Relaxed point defects in Hg2CdTe2S (Cmc21)

Each is one defect in a periodic cell, named by the atoms that it adds and removes. Nearby atoms may have rearranged, and its site needn't be the most stable one. Unless it was free, the lattice is the bulk crystal's, which may come from another functional.

Sb in place of one Te atom (Cd8Hg16S8SbTe15, charge +2, atomic moments summing to 0.6 μB), loosely relaxed in r2SCAN+rVV10:
48
Lattice="0 -7.68 7.3066 0 -7.68 -7.3066 13.3606 0 0" pbc="T T T"
Hg 1.397 -9.208 -4.12
Cd 13.031 -4.76 -4.127
Cd 6.638 -8.612 -3.926
Hg 10.918 -9.115 -3.665
Hg 4.652 -5.189 -3.684
Hg 9.014 -5.201 -3.623
S 6.856 -6.339 -2.856
S 13.083 -10.412 -2.819
Te 8.59 -10.274 -2.757
Te 11.37 -6.474 -2.756
Te 4.154 -9.433 -2.721
Sb 2.751 -6.965 -2.745
Cd 6.718 -14.273 -0.307
Cd 13.329 -10.467 -0.288
Cd 6.749 -6.574 -0.345
Cd 13.317 -2.799 -0.321
Hg 1.977 -6.485 -0.113
Hg 11.248 -14.025 -0.031
Hg 8.814 -2.407 -0.005
Hg 2.286 -13.805 0.099
Hg 8.749 -10.181 0.073
Hg 4.531 -9.936 0.107
Hg 11.24 -6.3 0.094
Hg 4.705 -2.489 0.099
Te 2.19 -1.253 0.627
Te 4.465 -5.21 0.715
S 0.024 -12.783 0.762
Te 4.671 -12.665 0.788
Te 11.18 -9.011 0.815
S 6.706 -8.823 0.843
S 0.059 -5.077 0.77
Te 8.845 -5.1 0.819
Te 8.883 -12.864 0.853
Te 11.237 -1.325 0.861
S 6.714 -1.168 0.853
Te 2.041 -9.064 0.998
Cd 13.336 -4.979 3.289
Cd 6.743 -8.788 3.373
Hg 4.567 -5.775 3.418
Hg 11.296 -9.074 3.634
Hg 8.851 -5.233 3.607
Hg 2.174 -9.014 3.815
S 0.047 -10.353 4.466
Te 8.887 -10.204 4.492
S 6.723 -6.477 4.464
Te 11.227 -6.402 4.473
Te 4.574 -10.219 4.558
Te 2.138 -6.286 4.559

Sb in place of one Te atom (Cd16Hg32S16SbTe31, charge -1), loosely relaxed in r2SCAN+rVV10:
96
Lattice="0 -15.36 0 -13.3606 -7.68 0 0 -7.68 -14.6133" pbc="T T T"
Hg -11.208 -29.352 -14.558
Hg -8.81 -17.753 -14.605
Hg -2.12 -13.949 -14.61
S -0.009 -20.377 -13.877
Te -11.217 -24.338 -13.763
S -6.695 -24.222 -13.814
Te -8.841 -20.474 -13.797
Te -4.531 -20.483 -13.793
Te -2.164 -16.649 -13.788
S -6.691 -16.523 -13.793
Te -4.549 -12.803 -13.807
S -0.004 -12.698 -13.828
Te -2.155 -8.964 -13.771
Te -11.226 -16.67 -13.72
Te -8.82 -12.806 -13.716
Cd -0.064 -20.215 -11.355
Cd -6.703 -24.132 -11.277
Cd -13.331 -20.335 -11.297
Cd -6.726 -16.452 -11.243
Hg -8.79 -20.605 -10.973
Hg -4.597 -20.622 -10.962
Hg -2.145 -16.742 -10.956
Hg -4.546 -12.869 -10.981
Hg -11.218 -24.523 -10.918
Hg -2.048 -9.081 -10.93
Hg -11.371 -16.571 -10.819
Hg -8.85 -13.187 -10.827
Te -8.794 -25.692 -10.195
Te -8.912 -17.893 -10.194
Sb -11.338 -13.954 -10.224
S -6.696 -21.856 -10.139
Te -11.197 -21.79 -10.146
Te -2.152 -21.726 -10.146
S -0.042 -17.978 -10.139
Te -4.56 -17.919 -10.147
S -6.601 -14.172 -10.13
Te -2.147 -14.049 -10.134
S -0.006 -10.399 -10.133
Te -4.522 -10.183 -10.147
Cd -6.708 -21.938 -7.595
Cd -13.323 -18.094 -7.597
Cd -0.011 -18.122 -7.605
Cd -6.726 -14.231 -7.595
Hg -11.322 -13.912 -7.534
Hg -8.836 -17.755 -7.392
Hg -8.777 -10.167 -7.394
Hg -11.265 -21.642 -7.317
Hg -4.612 -17.772 -7.324
Hg -2.112 -13.933 -7.3
Hg -4.584 -10.089 -7.317
Hg -2.077 -6.221 -7.32
Te -11.195 -24.345 -6.516
Te -8.852 -20.455 -6.499
Te -4.537 -20.48 -6.504
Te -11.221 -16.582 -6.487
Te -2.172 -16.641 -6.506
S -6.714 -16.534 -6.51
Te -8.898 -12.829 -6.473
Te -4.544 -12.79 -6.492
S -0.001 -12.704 -6.481
S -6.704 -8.87 -6.501
Te -2.147 -8.948 -6.522
S -0.013 -5.005 -6.436
Cd -6.696 -16.456 -3.979
Cd -6.702 -8.784 -3.968
Cd -13.358 -20.301 -3.946
Cd -0.016 -4.931 -3.909
Hg -8.806 -20.608 -3.678
Hg -11.262 -16.777 -3.684
Hg -2.116 -16.769 -3.691
Hg -8.774 -12.907 -3.666
Hg -4.589 -12.912 -3.671
Hg -11.261 -9.055 -3.7
Hg -2.115 -9.081 -3.714
Hg -4.587 -5.231 -3.682
S -0.017 -10.319 -2.861
S -6.691 -6.49 -2.861
Te -11.212 -21.743 -2.8
Te -8.842 -17.909 -2.83
Te -4.54 -17.896 -2.834
S -6.681 -14.174 -2.845
Te -11.203 -14.072 -2.838
Te -2.17 -14.072 -2.848
Te -8.854 -10.217 -2.818
Te -4.536 -10.215 -2.836
Te -2.178 -6.395 -2.824
S -0.005 -2.625 -2.844
Cd -6.69 -14.252 -0.306
Cd -13.355 -10.388 -0.311
Cd 0 -10.399 -0.327
Cd -6.728 -6.565 -0.325
Hg -8.807 -17.824 -0.004
Hg -4.577 -17.776 0
Hg -11.258 -13.971 -0.016
Hg -2.111 -13.958 -0.024
Hg -4.6 -10.096 -0.007

Sb in place of one Te atom (Cd16Hg32S16SbTe31, atomic moments summing to 0.6 μB), relaxed in r2SCAN+rVV10:
96
Lattice="0 -15.36 0 -13.3606 -7.68 0 0 -7.68 -14.6133" pbc="T T T"
S -0.007 -20.403 -13.87
Te -11.225 -24.343 -13.774
S -6.693 -24.251 -13.816
Te -8.832 -20.504 -13.791
Te -4.53 -20.509 -13.803
Te -2.156 -16.673 -13.794
S -6.689 -16.566 -13.806
Te -8.83 -12.827 -13.811
Te -4.55 -12.828 -13.794
S -0.012 -12.725 -13.827
Te -2.159 -8.989 -13.781
Te -11.221 -16.701 -13.744
Cd -0.041 -20.21 -11.361
Cd -6.688 -24.123 -11.289
Cd -6.709 -16.473 -11.265
Cd -0.003 -12.663 -11.3
Hg -8.788 -20.602 -10.962
Hg -4.547 -20.629 -10.986
Hg -2.155 -16.745 -10.969
Hg -8.878 -12.993 -10.97
Hg -4.617 -12.916 -10.971
Hg -11.225 -24.483 -10.938
Hg -2.091 -9.12 -10.949
Hg -11.357 -16.603 -10.845
S -6.668 -21.848 -10.158
S -0.032 -17.983 -10.152
Te -8.889 -17.904 -10.172
S -6.711 -14.181 -10.158
Sb -11.305 -14.001 -10.189
S -0.011 -10.4 -10.151
Te -8.8 -25.619 -10.142
Te -11.213 -21.772 -10.144
Te -2.098 -21.764 -10.133
Te -4.554 -17.938 -10.136
Te -2.182 -14.059 -10.14
Te -4.544 -10.221 -10.137
Cd -6.709 -21.956 -7.621
Cd -13.332 -18.118 -7.609
Cd -0.022 -18.129 -7.61
Cd -6.72 -14.263 -7.616
Hg -11.336 -13.908 -7.501
Hg -8.838 -17.781 -7.357
Hg -11.26 -21.653 -7.315
Hg -4.598 -17.794 -7.302
Hg -2.123 -13.947 -7.312
Hg -8.781 -10.176 -7.312
Hg -4.586 -10.117 -7.305
Hg -2.107 -6.257 -7.289
Te -11.212 -24.355 -6.51
Te -8.845 -20.482 -6.501
Te -4.549 -20.503 -6.497
Te -2.168 -16.652 -6.501
Te -11.226 -16.607 -6.488
S -6.709 -16.561 -6.514
Te -8.884 -12.853 -6.473
Te -4.557 -12.819 -6.492
S -0.008 -12.726 -6.502
Te -2.151 -8.979 -6.511
S -6.698 -8.879 -6.506
S -0.025 -5.024 -6.443
Cd -6.701 -16.466 -3.979
Cd -0.005 -12.627 -3.965
Cd -6.697 -8.791 -3.971
Cd -0.011 -4.948 -3.913
Hg -8.798 -20.616 -3.677
Hg -11.261 -16.792 -3.687
Hg -2.118 -16.788 -3.678
Hg -8.795 -12.93 -3.658
Hg -4.594 -12.935 -3.663
Hg -11.266 -9.089 -3.69
Hg -2.12 -9.094 -3.691
Hg -4.584 -5.255 -3.669
Te -2.166 -14.085 -2.858
S -0.016 -10.336 -2.866
S -6.691 -6.504 -2.863
Te -11.217 -21.759 -2.841
Te -8.843 -17.921 -2.837
Te -4.545 -17.916 -2.842
S -6.692 -14.187 -2.847
Te -11.214 -14.092 -2.826
Te -8.848 -10.234 -2.836
Te -4.539 -10.237 -2.84
Te -2.175 -6.407 -2.825
S -0.009 -2.647 -2.847
Cd -13.356 -18.107 -0.338
Cd -6.694 -14.287 -0.313
Cd -13.358 -10.426 -0.316
Cd -6.694 -6.611 -0.329
Hg -11.238 -21.717 -0.008
Hg -8.816 -17.812 -0.013
Hg -4.579 -17.811 -0.017
Hg -11.253 -13.969 -0.012
Hg -2.117 -13.989 -0.04
Hg -8.808 -10.121 -0.014
Hg -4.584 -10.124 -0.014
Hg -2.123 -6.294 -0.001

One interstitial Ag atom (AgCd8Hg16S8Te16), relaxed in r2SCAN+rVV10 with the lattice free:
49
Lattice="0.0009 -7.7151 7.2846 -0.0011 -0.0182 -14.5885 13.4415 15.4297 -14.5688" pbc="T T T"
S 13.416 12.763 -24.729
Ag 13.414 15.377 -23.029
Cd 13.416 12.509 -22.181
Hg 11.238 9.075 -21.909
S 13.416 10.256 -21.109
Cd 6.694 6.591 -18.571
Cd 13.415 10.498 -18.595
Hg 11.255 6.265 -18.287
Hg 8.841 10.092 -18.138
S 13.416 12.761 -17.452
Te 4.543 5.145 -17.417
Te 8.848 5.146 -17.418
Te 11.342 8.976 -17.38
Cd 6.695 1.099 -14.889
Cd 13.416 12.642 -14.918
Hg 2.153 1.359 -14.625
Hg 4.569 5.209 -14.574
Hg 8.822 5.208 -14.577
Hg 11.197 9.208 -14.444
Te 11.281 6.381 -13.792
S 6.696 6.454 -13.78
S 13.417 10.378 -13.763
Te 4.53 2.518 -13.732
Te 8.86 2.518 -13.732
Cd 6.695 6.632 -11.245
Cd 13.416 10.49 -11.226
Hg 2.137 -1.451 -11.003
Hg 4.549 2.375 -10.853
Hg 11.294 6.297 -10.93
Te 4.535 5.144 -10.168
Te 8.855 5.145 -10.168
Te 11.25 9.017 -10.154
S 6.695 1.148 -10.149
Te 2.046 1.261 -10.096
Cd 6.696 0.988 -7.632
Hg 8.804 5.289 -7.35
Hg 2.196 1.493 -7.162
Te 2.111 -1.333 -6.509
Te 4.629 2.57 -6.478
Te 8.763 2.569 -6.477
Te 11.254 6.377 -6.515
S 6.696 6.52 -6.514
Hg 2.099 -1.418 -3.646
Hg 4.584 2.454 -3.624
Hg 8.807 2.454 -3.623
Te 2.14 1.302 -2.87
S 6.695 1.2 -2.843
Hg 4.589 -2.425 -0.066
Te 2.139 -1.338 0.77

One interstitial Be atom (BeCd12Hg24S12Te24), relaxed in r2SCAN+rVV10 with the lattice free:
73
Lattice="-13.3514 -0.0114 -0.0068 0.0075 -0.0177 14.5635 -20.0055 11.4635 21.821" pbc="T T T"
Te -11.332 1.496 4.344
Te -15.228 1.497 4.413
S -6.571 1.23 4.531
Cd -6.595 1.091 7.068
Hg -11.236 1.389 7.149
Hg -15.381 1.396 7.241
Te -8.818 2.533 8.045
S -13.282 2.646 8.095
Te -17.785 2.535 8.155
Cd -13.151 2.867 10.586
Hg -8.803 2.454 10.844
Hg -4.443 2.466 10.992
S -6.703 1.297 11.702
Te -22.098 5.151 11.707
Te -15.256 1.425 11.833
Te -17.815 5.166 11.798
Te -11.151 1.353 11.9
S -13.264 5.065 11.853
Hg -4.303 -0.016 13.212
Cd -6.696 1.107 14.305
Cd -13.273 4.831 14.407
Hg -21.948 5.188 14.507
Hg -17.802 5.252 14.637
Cd -15.316 1.43 14.775
Hg -11.206 1.433 14.758
Te -11.067 6.324 15.312
Te -15.385 6.425 15.396
S -19.931 6.492 15.409
Te -17.825 2.583 15.495
Te -8.759 2.563 15.498
S -13.302 2.655 15.805
Be -13.299 2.804 17.937
Cd -19.959 6.607 17.937
Hg -11.211 6.05 18.093
Hg -15.393 6.164 18.188
Hg -4.44 2.502 18.318
Hg -8.7 2.426 18.364
S -13.301 4.693 18.849
Te -24.484 8.713 19.02
S -19.963 8.899 19.03
Te -22.087 5.131 19.074
Te -17.824 5.18 19.144
Te -28.751 8.887 19.054
Cd -13.289 4.824 21.401
Cd -19.996 8.751 21.551
Hg -22.023 5.24 21.899
Hg -28.786 9.018 21.877
Hg -17.799 5.246 21.986
Hg -24.647 8.834 21.987
Te -15.336 6.33 22.714
S -19.937 6.486 22.703
Te -22.145 10.145 22.734
Te -17.843 10.189 22.7
S -26.695 10.263 22.715
Te -11.177 6.204 22.759
Cd -19.942 6.643 25.232
Cd -26.653 10.414 25.231
Hg -17.864 10.222 25.536
Hg -15.368 6.268 25.567
Hg -21.952 10.24 25.553
Hg -11.182 6.376 25.657
Te -24.42 9.073 26.339
S -19.921 8.9 26.379
Te -28.817 8.993 26.351
Cd -19.941 8.773 28.909
Hg -24.569 9.017 29.165
Hg -28.743 9.129 29.172
Te -31.16 10.238 30.023
Te -22.139 10.206 29.982
S -26.615 10.289 30.026
Cd -26.575 10.384 32.583
Hg -22.095 10.136 32.81
Hg -17.798 10.13 32.888

One interstitial F atom (Cd12FHg24S12Te24), relaxed in r2SCAN+rVV10 with the lattice free:
73
Lattice="-13.3389 -0.002 0.01 -0.0109 0.0039 14.6345 -19.9903 11.4952 -21.9337" pbc="T T T"
Cd -26.65 10.441 -18.652
Hg -17.9 10.136 -18.398
Hg -22.105 10.119 -18.208
Cd -20.01 8.766 -14.918
Hg -28.747 9.058 -14.693
Hg -24.527 9.058 -14.598
Te -17.818 10.222 -13.86
S -26.661 10.316 -13.851
Te -22.132 10.226 -13.762
Cd -20.029 6.626 -11.276
Cd -26.676 10.461 -11.325
Hg -17.778 10.217 -11.046
Hg -15.422 6.316 -10.939
Hg -11.135 6.322 -10.884
Hg -22.062 9.984 -10.898
S -19.85 8.934 -10.269
Te -28.774 9.01 -10.108
Te -24.55 9.028 -10.147
F -22.134 7.696 -8.512
Cd -20.309 8.617 -7.766
Cd -13.345 4.913 -7.646
Hg -17.864 5.226 -7.303
Hg -22.081 5.404 -7.266
Hg -24.332 9.021 -7.329
Hg -28.783 9.189 -7.245
Te -17.992 10.088 -6.574
Te -15.458 6.415 -6.517
Te -11.224 6.367 -6.454
S -26.603 10.284 -6.532
S -19.921 6.459 -6.417
Te -22.106 10.36 -6.38
Cd -13.335 2.766 -3.967
Cd -19.971 6.61 -3.904
Hg -8.742 2.483 -3.734
Hg -4.517 2.45 -3.652
Hg -15.422 6.292 -3.704
Hg -11.223 6.294 -3.639
Te -28.822 8.997 -2.877
S -13.335 5.048 -2.839
Te -17.818 5.145 -2.797
Te -22.136 5.16 -2.806
S -19.985 8.899 -2.815
Te -24.544 8.99 -2.795
Cd -6.66 1.056 -0.343
Cd -13.318 4.953 -0.309
Hg -11.268 1.286 0.024
Hg -15.473 1.522 -0.022
Hg -22.134 5.199 0.024
Hg -17.9 5.278 0.03
Te -8.835 2.485 0.78
Te -4.566 2.579 0.837
S -13.316 2.669 0.8
S -20.03 6.48 0.816
Te -15.468 6.395 0.851
Te -11.183 6.379 0.881
Cd -13.323 2.791 3.334
Hg -8.747 2.484 3.6
Hg -4.549 2.472 3.675
S -6.658 1.204 4.441
Te -11.177 1.313 4.44
Te -15.464 1.348 4.516
Te -22.11 5.1 4.521
S -13.311 5.067 4.462
Te -17.863 5.173 4.497
Cd -6.691 1.105 6.975
Hg -15.438 1.422 7.34
Hg -11.208 1.421 7.268
Te -4.532 2.537 8.148
Te -8.812 2.604 8.094
S -13.319 2.65 8.13
S -6.666 1.236 11.759
Te -15.466 1.272 11.803
Te -11.166 1.372 11.806

One interstitial N atom (Cd12Hg24NS12Te24, net moment 1.2 μB), relaxed in r2SCAN+rVV10 with the lattice free:
73
Lattice="-13.3891 0 0 0 0.1014 14.6505 20.0837 11.3932 -21.8951" pbc="T T T"
Cd 13.386 10.388 -18.57
Hg 4.602 10.098 -18.115
Hg 8.781 10.098 -18.115
Cd 6.692 8.617 -14.736
Hg 11.278 8.982 -14.568
Hg 15.495 8.982 -14.568
S 13.386 10.235 -13.762
Te 4.521 10.166 -13.743
Te 8.862 10.166 -13.743
N 6.692 6.954 -13.289
Cd 13.386 10.414 -11.226
Cd 6.692 6.901 -11.078
Hg -2.145 6.244 -10.913
Hg 2.139 6.244 -10.913
Hg 4.534 10.211 -10.926
Hg 8.849 10.211 -10.926
Te 11.226 8.963 -10.105
Te 15.546 8.963 -10.105
S 6.692 9.126 -9.971
Cd -0.003 4.883 -7.652
Cd 6.692 8.752 -7.482
Hg 4.585 5.192 -7.286
Hg 8.798 5.192 -7.286
Hg 11.277 9.049 -7.278
Hg 15.495 9.049 -7.278
Te -2.146 6.335 -6.497
Te 2.14 6.335 -6.497
S 6.692 6.441 -6.451
S 13.386 10.277 -6.447
Te 4.524 10.129 -6.321
Te 8.859 10.129 -6.321
Cd -0.003 2.796 -3.958
Cd 6.692 6.718 -3.922
Hg -8.788 2.436 -3.705
Hg -4.607 2.436 -3.705
Hg -2.04 6.377 -3.673
Hg 2.034 6.377 -3.673
Te 4.504 5.179 -2.984
Te 8.879 5.179 -2.984
S -0.003 5.069 -2.805
Te 11.244 9.031 -2.754
Te 15.528 9.031 -2.754
S 6.692 8.906 -2.642
Cd -6.698 1.071 -0.315
Cd -0.003 4.984 -0.258
Hg -4.368 4.999 -0.239
Hg 4.362 4.999 -0.239
Hg -2.027 1.278 0.033
Hg 2.021 1.278 0.033
Te -8.91 2.406 0.841
Te -4.485 2.406 0.841
S -0.003 2.664 0.815
Te -2.198 6.373 0.88
Te 2.192 6.373 0.88
S 6.692 5.482 0.953
Cd -0.003 2.81 3.35
Hg -8.758 2.616 3.66
Hg -4.637 2.616 3.66
S -6.698 1.272 4.455
Te -2.188 1.423 4.494
Te 2.182 1.423 4.494
S -0.003 5.106 4.466
Te 4.604 5.287 4.526
Te 8.779 5.287 4.526
Cd -6.698 1.113 6.986
Hg -2.09 1.467 7.32
Hg 2.084 1.467 7.32
Te -8.845 2.577 8.126
Te -4.55 2.577 8.126
S -0.003 2.722 8.16
S -6.698 1.305 11.799
Te -2.169 1.483 11.851
Te 2.162 1.483 11.851

One interstitial Ni atom (Cd12Hg24NiS12Te24, net moment 0.2 μB), relaxed in r2SCAN+rVV10 with the lattice free:
73
Lattice="-13.3962 0.0381 -0.0704 0.0766 -0.048 14.597 19.946 11.5491 -21.828" pbc="T T T"
Cd 13.309 10.421 -18.545
Hg 4.387 10.163 -18.258
Hg 8.614 10.233 -18.21
Cd 6.53 8.823 -14.883
Hg 15.356 9.038 -14.597
Hg 11.186 9.122 -14.532
Te 8.707 10.234 -13.752
S 13.278 10.38 -13.76
Te 17.756 10.247 -13.746
Cd 6.858 6.683 -11.251
Cd 13.242 10.556 -11.237
Hg -1.955 6.536 -11.063
Ni 0.888 6.743 -11.126
Hg 4.314 10.01 -11.01
Hg 8.564 10.225 -10.924
Hg 2.936 5.77 -10.389
Te 15.256 8.839 -10.169
S 6.501 8.91 -10.11
Te 11.057 9.134 -10.112
Cd -0.06 4.969 -7.604
Cd 6.565 8.791 -7.57
Hg 15.428 9.12 -7.371
Hg 8.779 5.316 -7.28
Hg 11.214 9.09 -7.285
Hg 4.598 5.166 -6.993
Te 2.143 6.412 -6.55
Te -2.18 6.457 -6.476
S 13.315 10.337 -6.476
S 6.68 6.533 -6.39
Te 8.757 10.206 -6.445
Te 17.816 10.24 -6.426
Cd -0.142 2.762 -3.94
Cd 6.645 6.604 -3.85
Hg -4.605 2.53 -3.697
Hg 2.093 6.183 -3.732
Hg -8.861 2.515 -3.556
Hg -2.133 6.436 -3.633
S -0.076 5.07 -2.877
Te 2.072 8.903 -2.875
Te 8.835 5.178 -2.782
S 6.599 8.918 -2.817
Te 11.149 9.082 -2.778
Te 4.475 5.178 -2.665
Cd -6.739 1.143 -0.304
Cd -0.034 4.977 -0.349
Hg -2.171 1.449 -0.064
Hg 2.041 1.347 0.044
Hg 8.658 5.214 0.035
Hg 4.312 5.357 0.227
Te -2.257 6.401 0.735
Te -4.585 2.581 0.828
Te 4.46 2.564 0.837
S -0.057 2.675 0.757
S 6.58 6.495 0.854
Te 1.886 6.472 1.091
Cd -0.037 2.734 3.274
Hg -8.767 2.203 3.529
Hg -4.535 2.553 3.667
S -6.584 1.146 4.409
S 0.044 5.009 4.436
Te -2.15 1.284 4.461
Te 2.133 1.35 4.521
Te 9.122 5.226 4.491
Te 5.365 4.715 4.781
Cd -6.694 1.1 6.936
Hg -2.137 1.414 7.292
Hg 2.075 1.353 7.375
Te -4.561 2.594 8.068
S -0.021 2.64 8.116
Te -8.863 2.449 8.188
Te -2.186 1.18 11.724
S -6.643 1.246 11.759
Te 2.127 1.316 11.809
